Relaxed surfaces of TaGa (P4/mmm)

Miller indices refer to the conventional cell with roughly a = 2.8 Å, c = 4.2 Å. A slab's termination, or an adsorbate's site, needn't be the most stable one. Unless it was free, the lattice is the bulk crystal's, which may come from another functional.

A (101) slab (7 Ga and 7 Ta atoms), relaxed in r2SCAN+rVV10:
14
Lattice="2.8153 0 0 0 4.95 0 0 0 28.7937" pbc="T T F"
Ga 1.408 2.593 7.176
Ta 0 0.119 7.586
Ta 0 3.322 9.731
Ga 1.408 0.878 9.802
Ta 0 1.771 12.1
Ga 1.408 4.238 12.053
Ta 0 0.147 14.397
Ga 1.408 2.622 14.397
Ga 1.408 1.005 16.74
Ta 0 3.472 16.694
Ga 1.408 4.365 18.992
Ta 0 1.922 19.063
Ta 0 0.175 21.208
Ga 1.408 2.65 21.618

A (110) slab (8 Ga and 8 Ta atoms), relaxed in r2SCAN+rVV10:
16
Lattice="3.9814 0 0 0 4.0715 0 0 0 28.8349" pbc="T T F"
Ga 1.991 2.036 7.362
Ta 0 0 7.543
Ga 0 2.036 9.427
Ta 1.991 0 9.451
Ga 1.991 2.036 11.424
Ta 0 0 11.451
Ta 1.991 0 13.423
Ga 0 2.036 13.425
Ta 0 0 15.412
Ga 1.991 2.036 15.41
Ta 1.991 0 17.383
Ga 0 2.036 17.411
Ta 0 0 19.384
Ga 1.991 2.036 19.408
Ta 1.991 0 21.292
Ga 0 2.036 21.472

A (203) slab (30 Ga and 30 Ta atoms), relaxed in r2SCAN+rVV10 with the first 26 atoms held:
60
Lattice="2.8153 0 0 0 23.4641 0 0 0 29.5553" pbc="T T F"
Ta 0 10.505 11.847
Ta 0 22.237 11.847
Ga 1.408 1.199 12.335
Ga 1.408 12.931 12.335
Ta 0 3.625 12.824
Ta 0 15.357 12.824
Ga 1.408 6.052 13.312
Ga 1.408 17.784 13.312
Ta 0 8.478 13.801
Ta 0 20.21 13.801
Ga 1.408 10.904 14.289
Ga 1.408 22.636 14.289
Ta 0 1.599 14.778
Ta 0 13.331 14.778
Ga 1.408 4.025 15.266
Ga 1.408 15.757 15.266
Ta 0 6.451 15.755
Ta 0 18.183 15.755
Ga 1.408 8.878 16.243
Ga 1.408 20.61 16.243
Ta 0 11.304 16.732
Ta 0 23.036 16.732
Ga 1.408 1.998 17.22
Ga 1.408 13.73 17.22
Ta 0 4.425 17.709
Ta 0 16.157 17.709
Ga 1.408 6.588 6.841
Ga 1.408 2.342 8.021
Ga 1.408 17.325 8.122
Ta 0 4.775 8.276
Ta 0 14.947 8.304
Ta 0 7.695 8.87
Ta 0 19.514 9.077
Ga 1.408 10.149 9.17
Ga 1.408 21.916 9.176
Ta 0 0.752 9.864
Ta 0 12.494 9.864
Ga 1.408 3.319 10.384
Ga 1.408 14.885 10.525
Ta 0 17.328 10.779
Ta 0 5.706 10.903
Ga 1.408 8.138 11.295
Ga 1.408 19.789 11.403
Ga 1.408 18.604 18.152
Ga 1.408 6.791 18.261
Ta 0 9.223 18.652
Ta 0 21.065 18.776
Ga 1.408 0.044 19.031
Ga 1.408 11.61 19.171
Ta 0 2.435 19.691
Ta 0 14.177 19.691
Ga 1.408 4.781 20.386
Ga 1.408 16.477 20.38
Ta 0 18.88 20.479
Ta 0 7.234 20.685
Ta 0 10.154 21.279
Ta 0 23.446 21.251
Ga 1.408 21.068 21.433
Ga 1.408 12.587 21.534
Ga 1.408 8.341 22.715

A (211) slab (26 Ga and 26 Ta atoms), relaxed in r2SCAN+rVV10:
52
Lattice="5.6946 0 0 -2.6562 9.4223 0 0 0 30.5368" pbc="T T F"
Ga 2.992 0.043 7.488
Ta -2.531 9.351 7.748
Ga 1.511 2.194 8.437
Ga 2.907 6.807 8.585
Ta 0.03 6.925 8.617
Ta 4.341 2.045 8.856
Ga -0.02 4.279 9.562
Ta 2.822 4.302 9.763
Ga 1.662 8.911 9.935
Ta -1.138 8.967 9.973
Ga -1.466 6.408 10.98
Ta 1.326 6.385 10.976
Ta 0.047 1.676 11.144
Ga 2.861 1.705 11.127
Ta 4.274 3.87 12.118
Ga 1.428 3.812 12.193
Ga 3.002 8.494 12.286
Ta 0.19 8.523 12.403
Ga 0.001 5.972 13.442
Ta 2.818 5.953 13.376
Ga 4.243 1.26 13.503
Ta 1.409 1.207 13.583
Ta -0.051 3.396 14.578
Ga 2.826 3.363 14.585
Ga -1.275 8.052 14.719
Ta 1.621 8.075 14.759
Ta -1.494 5.497 15.777
Ga 1.402 5.52 15.818
Ga -0.042 0.787 15.952
Ta 2.835 0.753 15.959
Ta 1.375 2.942 16.954
Ga 4.235 2.889 17.034
Ga 0.127 7.6 17.094
Ta 3.004 7.619 17.161
Ta -0.063 5.049 18.134
Ga 1.356 0.338 18.344
Ga 2.82 5.078 18.251
Ta 4.204 0.279 18.419
Ga -0.077 2.445 19.41
Ta 2.737 2.473 19.393
Ta -1.198 7.187 19.561
Ga 1.593 7.164 19.557
Ta 1.266 4.605 20.563
Ga 4.16 4.661 20.602
Ta 3 9.269 20.774
Ga 0.148 9.293 20.974
Ta 4.137 2.105 21.681
Ta 0.098 6.647 21.92
Ga 2.915 6.764 21.952
Ga 1.272 1.956 22.1
Ta 2.659 4.22 22.789
Ga -0.208 4.107 23.049

A (321) slab (15 Ga and 15 Ta atoms), relaxed in r2SCAN+rVV10:
30
Lattice="5.6946 0 0 -1.2644 7.3897 0 0 0 25.6358" pbc="T T F"
Ga 2.953 0.017 7.512
Ta -1.227 7.26 7.729
Ga 4.375 4.622 8.158
Ta 1.519 4.728 8.29
Ga 1.518 1.94 8.723
Ta 4.363 2.011 8.918
Ga 2.988 6.545 9.814
Ta 0.167 6.527 9.862
Ga 0.033 3.833 10.509
Ta 2.852 3.803 10.509
Ta -0.02 1.132 11.193
Ga 2.846 1.093 11.215
Ta 1.552 5.689 12.139
Ga 4.367 5.7 12.083
Ga 1.456 2.98 12.818
Ta 4.303 2.98 12.818
Ta 1.359 0.27 13.497
Ga 4.239 0.259 13.553
Ta 2.931 4.827 14.443
Ga 0.065 4.866 14.421
Ga 2.878 2.126 15.127
Ta 0.059 2.156 15.127
Ta 1.48 6.822 15.774
Ga 4.353 6.804 15.821
Ta 4.242 3.948 16.718
Ga 1.393 4.019 16.913
Ta 1.392 1.231 17.346
Ga 4.231 1.337 17.478
Ta 2.874 6.089 17.907
Ga -0.042 5.942 18.123

A (312) slab (15 Ga and 15 Ta atoms), relaxed in r2SCAN+rVV10:
30
Lattice="5.6946 0 0 0.1274 6.9472 0 0 0 26.3195" pbc="T T F"
Ga 2.922 0.259 7.498
Ta 0.032 0.186 7.769
Ga 1.51 2.495 8.067
Ta 4.333 2.465 8.434
Ga 5.771 4.69 8.939
Ta 2.901 4.836 8.936
Ta 1.41 0.067 10.026
Ga 4.227 0.072 9.974
Ga 2.821 2.365 10.712
Ta 5.688 2.341 10.751
Ta 4.238 4.651 11.404
Ga 1.427 4.624 11.456
Ga 5.764 6.917 12.391
Ta 2.956 6.907 12.466
Ta 1.392 2.256 13.16
Ga 4.239 2.256 13.16
Ga 2.842 4.543 13.929
Ta 5.65 4.553 13.853
Ga 1.484 6.836 14.863
Ta 4.368 6.809 14.915
Ga 5.658 2.147 15.608
Ta 2.79 2.171 15.569
Ta 1.374 4.445 16.293
Ga 4.251 4.44 16.345
Ta 5.705 6.623 17.383
Ga 2.835 6.769 17.381
Ta 4.146 2.047 17.886
Ga 1.274 2.017 18.252
Ta 2.751 4.327 18.55
Ga 5.556 4.254 18.822

A (312) slab (30 Ga and 30 Ta atoms), relaxed in r2SCAN+rVV10:
60
Lattice="5.6946 0 0 0.2548 13.8945 0 0 0 27.1352" pbc="T T F"
Ga 2.979 0.163 7.442
Ta 0.09 0.043 7.637
Ga 1.571 2.385 8.03
Ga 1.56 9.31 8.271
Ta 4.436 2.307 8.491
Ta 4.305 9.207 8.491
Ga 5.871 11.491 8.837
Ga 5.768 4.703 8.865
Ta 3.041 11.662 8.926
Ta 2.88 4.537 9.254
Ga 4.338 6.822 9.732
Ta 1.498 6.98 9.84
Ta 1.408 0.02 9.906
Ga 4.532 13.882 9.926
Ta 5.682 9.2 10.747
Ga 2.835 9.276 10.705
Ga 2.946 2.26 10.809
Ta 0.146 2.352 10.82
Ga 1.48 11.526 11.389
Ta 4.316 11.549 11.389
Ga 1.494 4.636 11.578
Ta 4.351 4.614 11.564
Ta 2.902 6.932 12.31
Ga 5.747 6.893 12.33
Ga 5.886 13.859 12.324
Ta 3.042 13.819 12.371
Ta 1.459 9.225 13.147
Ga 4.305 2.259 13.197
Ga 4.305 9.215 13.168
Ta 1.485 2.225 13.297
Ta 5.729 11.541 13.839
Ga 2.909 11.508 13.938
Ta 5.755 4.542 13.988
Ga 2.909 4.552 13.967
Ta 4.312 6.835 14.826
Ga 1.467 6.873 14.806
Ga 1.583 13.802 14.811
Ta 4.427 13.842 14.764
Ga 5.72 9.131 15.557
Ta 2.863 9.153 15.571
Ta 2.898 2.218 15.746
Ga 5.733 2.241 15.746
Ta 1.374 11.415 16.316
Ga 4.268 11.507 16.326
Ga 4.379 4.491 16.43
Ta 1.532 4.567 16.389
Ta 5.806 13.747 17.229
Ga 2.936 13.779 17.21
Ta 5.716 6.787 17.295
Ga 2.876 6.945 17.403
Ta 4.334 9.23 17.881
Ta 4.173 2.105 18.209
Ga 1.343 2.276 18.298
Ga 1.446 9.064 18.27
Ta 2.909 4.56 18.644
Ta 2.778 11.46 18.644
Ga 5.654 4.457 18.864
Ga 5.643 11.381 19.106
Ta 1.43 13.724 19.498
Ga 4.235 13.604 19.693

A (321) slab (30 Ga and 30 Ta atoms), relaxed in r2SCAN+rVV10:
60
Lattice="5.6946 0 0 -2.5288 14.7794 0 0 0 26.4026" pbc="T T F"
Ga 0.482 14.745 7.498
Ta -2.444 14.571 7.684
Ga 3.181 11.908 8.113
Ga 4.437 4.715 8.301
Ta 0.362 12.058 8.294
Ta 1.48 4.522 8.515
Ga 1.61 1.824 8.748
Ta 4.477 1.997 8.907
Ga 0.1 9.338 8.883
Ta 2.89 9.323 8.986
Ga 2.986 6.565 9.509
Ta 0.149 6.687 9.728
Ta -1.086 13.852 9.815
Ga 1.757 13.942 9.791
Ga -1.185 11.147 10.486
Ta 1.681 11.187 10.538
Ta 2.911 3.724 10.594
Ga 0.044 3.852 10.603
Ga 2.914 1.042 11.207
Ta 0.057 1.106 11.211
Ta -1.447 8.487 11.217
Ga 1.462 8.511 11.274
Ta 1.511 5.749 11.997
Ga 4.336 5.721 11.997
Ta 0.297 13.079 12.076
Ga 3.128 13.102 12.067
Ga 0.134 10.355 12.815
Ta 4.392 2.945 12.893
Ga 1.513 2.979 12.853
Ta 2.991 10.37 12.885
Ta 1.439 0.237 13.517
Ga 2.917 7.629 13.549
Ta 0.038 7.662 13.51
Ga 4.296 0.252 13.588
Ga -1.226 12.284 14.336
Ta 1.604 12.308 14.327
Ga 0.094 4.887 14.405
Ta 2.919 4.858 14.406
Ga 2.968 2.096 15.129
Ta 0.182 2.12 15.186
Ta -1.321 9.501 15.191
Ga 1.516 9.565 15.196
Ga 4.387 6.755 15.8
Ta 1.52 6.883 15.809
Ta 0.22 14.2 15.865
Ga 3.087 14.239 15.917
Ga 0.144 11.444 16.612
Ta 2.988 11.535 16.587
Ta 4.281 3.921 16.675
Ga 1.445 4.042 16.893
Ta 1.541 1.284 17.417
Ga 4.33 1.27 17.519
Ta -0.047 8.61 17.495
Ga 2.82 8.783 17.655
Ta 2.951 6.086 17.888
Ga -0.007 5.892 18.101
Ta 1.539 13.329 18.108
Ga -1.279 13.479 18.289
Ta -1.349 10.816 18.718
Ga 1.419 10.642 18.905

A (210) slab (26 Ga and 26 Ta atoms), relaxed in r2SCAN+rVV10:
52
Lattice="6.2951 0 0 0 8.143 0 0 0 31.2674" pbc="T T F"
Ga 0.74 6.107 7.671
Ta 2.612 4.27 8.347
Ta 2.612 7.945 8.347
Ga 4.291 2.036 8.616
Ga 4.573 6.107 8.597
Ta 6.187 0.142 9.239
Ta 6.187 3.929 9.239
Ga 1.876 2.036 9.735
Ga 1.845 6.107 10.101
Ta 3.814 4.118 10.7
Ta 3.814 8.096 10.7
Ga 5.594 2.036 11.232
Ga 5.709 6.107 11.158
Ta 1.195 0.07 11.751
Ta 1.195 4.002 11.751
Ga 3.135 2.036 12.465
Ga 3.117 6.107 12.535
Ta 5.062 4.092 13.186
Ta 5.062 8.122 13.186
Ga 0.623 2.036 13.738
Ga 0.653 6.107 13.701
Ta 2.497 0.003 14.345
Ta 2.497 4.069 14.345
Ga 4.387 2.036 15.017
Ga 4.396 6.107 15.034
Ta 0 0 15.634
Ta 0 4.072 15.634
Ga 1.899 2.036 16.233
Ga 1.908 6.107 16.251
Ta 3.798 4.074 16.922
Ta 3.798 8.14 16.922
Ga 5.672 6.107 17.53
Ga 5.643 2.036 17.567
Ta 1.233 0.021 18.082
Ta 1.233 4.051 18.082
Ga 3.178 2.036 18.733
Ga 3.16 6.107 18.802
Ta 5.1 4.141 19.517
Ta 5.1 8.073 19.517
Ga 0.701 6.107 20.036
Ga 0.586 2.036 20.109
Ta 2.482 0.047 20.567
Ta 2.482 4.025 20.567
Ga 4.45 2.036 21.167
Ga 4.42 6.107 21.533
Ta 0.108 4.214 22.028
Ta 0.108 8.001 22.028
Ga 1.723 2.036 22.67
Ga 2.004 6.107 22.651
Ta 3.683 0.198 22.921
Ta 3.683 3.873 22.921
Ga 5.555 2.036 23.596

A (211) slab (13 Ga and 13 Ta atoms), relaxed in r2SCAN+rVV10:
26
Lattice="4.95 0 0 -1.7477 5.4198 0 0 0 29.334" pbc="T T F"
Ga 4.001 2.777 7.476
Ta 0.124 0.01 7.683
Ga 2.556 0.844 8.448
Ta 1.488 3.517 8.599
Ta 0.067 1.431 9.905
Ga -0.916 4.127 9.9
Ga 2.506 2.21 10.998
Ta 1.558 4.909 11.017
Ga 0.85 0.201 12.286
Ta 0.01 2.925 12.293
Ta 3.325 0.952 13.46
Ga 2.475 3.664 13.456
Ga 0.874 1.677 14.667
Ta 0 4.387 14.667
Ta 3.372 2.402 15.874
Ga 2.475 5.11 15.878
Ta 1.738 0.429 17.041
Ga 0.898 3.153 17.048
Ga 4.192 1.145 18.336
Ta 3.392 3.865 18.317
Ta 1.68 1.923 19.429
Ga 0.916 4.648 19.434
Ta -1.488 5.257 20.735
Ga -0.808 2.511 20.886
Ta 1.624 3.344 21.651
Ga 2.697 0.578 21.858

A (320) slab (30 Ga and 30 Ta atoms), relaxed in r2SCAN+rVV10 with the first 22 atoms held:
60
Lattice="8.143 0 0 0 10.1506 0 0 0 26.6123" pbc="T T F"
Ga 2.036 8.979 11.354
Ga 6.107 8.979 11.354
Ta 0 0.781 11.744
Ta 4.072 0.781 11.744
Ga 2.036 2.733 12.135
Ga 6.107 2.733 12.135
Ta 0 4.685 12.525
Ta 4.072 4.685 12.525
Ga 2.036 6.637 12.916
Ga 6.107 6.637 12.916
Ta 0 8.589 13.306
Ta 4.072 8.589 13.306
Ga 2.036 0.39 13.697
Ga 6.107 0.39 13.697
Ta 0 2.342 14.087
Ta 4.072 2.342 14.087
Ga 2.036 4.294 14.477
Ga 6.107 4.294 14.477
Ta 0 6.247 14.868
Ta 4.072 6.247 14.868
Ga 2.036 8.199 15.258
Ga 6.107 8.199 15.258
Ga 2.036 9.928 7.652
Ta 0.176 1.719 8.052
Ta 3.896 1.719 8.052
Ga 6.107 3.505 8.119
Ga 2.036 3.681 8.157
Ta 4.078 5.463 8.682
Ta 8.136 5.463 8.682
Ga 6.107 7.394 8.941
Ga 2.036 7.464 8.87
Ta 4.14 9.333 9.387
Ta 8.074 9.333 9.387
Ga 6.107 1.147 9.58
Ga 2.036 1.197 9.904
Ta 4.105 3.193 10.23
Ta 8.109 3.193 10.23
Ga 2.036 5.078 10.552
Ga 6.107 5.143 10.559
Ta 0.04 6.998 10.954
Ta 4.032 6.998 10.954
Ta 4.111 0.029 15.659
Ta 8.103 0.029 15.659
Ga 2.036 1.885 16.053
Ga 6.107 1.949 16.061
Ta 0.034 3.834 16.383
Ta 4.038 3.834 16.383
Ga 6.107 5.83 16.708
Ga 2.036 5.88 17.032
Ta 0.069 7.845 17.225
Ta 4.003 7.845 17.225
Ga 6.107 9.714 17.743
Ga 2.036 9.784 17.671
Ta 0.007 1.564 17.931
Ta 4.065 1.564 17.931
Ga 6.107 3.347 18.455
Ga 2.036 3.522 18.493
Ta 4.247 5.308 18.56
Ta 7.967 5.308 18.56
Ga 6.107 7.25 18.96

A (320) slab (15 Ga and 15 Ta atoms), relaxed in r2SCAN+rVV10 with the first 12 atoms held:
30
Lattice="4.0715 0 0 0 10.1506 0 0 0 26.2219" pbc="T T F"
Ta 0 7.027 10.964
Ga 2.036 8.979 11.354
Ta 0 0.781 11.744
Ga 2.036 2.733 12.135
Ta 0 4.685 12.525
Ga 2.036 6.637 12.916
Ta 0 8.589 13.306
Ga 2.036 0.39 13.697
Ta 0 2.342 14.087
Ga 2.036 4.294 14.477
Ta 0 6.247 14.868
Ga 2.036 8.199 15.258
Ga 2.036 10.016 7.602
Ta 0 1.677 7.953
Ga 2.036 3.599 8.151
Ta 0 5.461 8.698
Ga 2.036 7.436 8.901
Ta 0 9.387 9.367
Ga 2.036 1.232 9.838
Ta 0 3.162 10.213
Ga 2.036 5.106 10.564
Ta 0 0.053 15.65
Ga 2.036 1.915 16.068
Ta 0 3.828 16.374
Ga 2.036 5.929 16.889
Ta 0 7.881 17.192
Ga 2.036 9.768 17.695
Ta 0 1.559 17.937
Ga 2.036 3.455 18.455
Ta 0 5.31 18.488
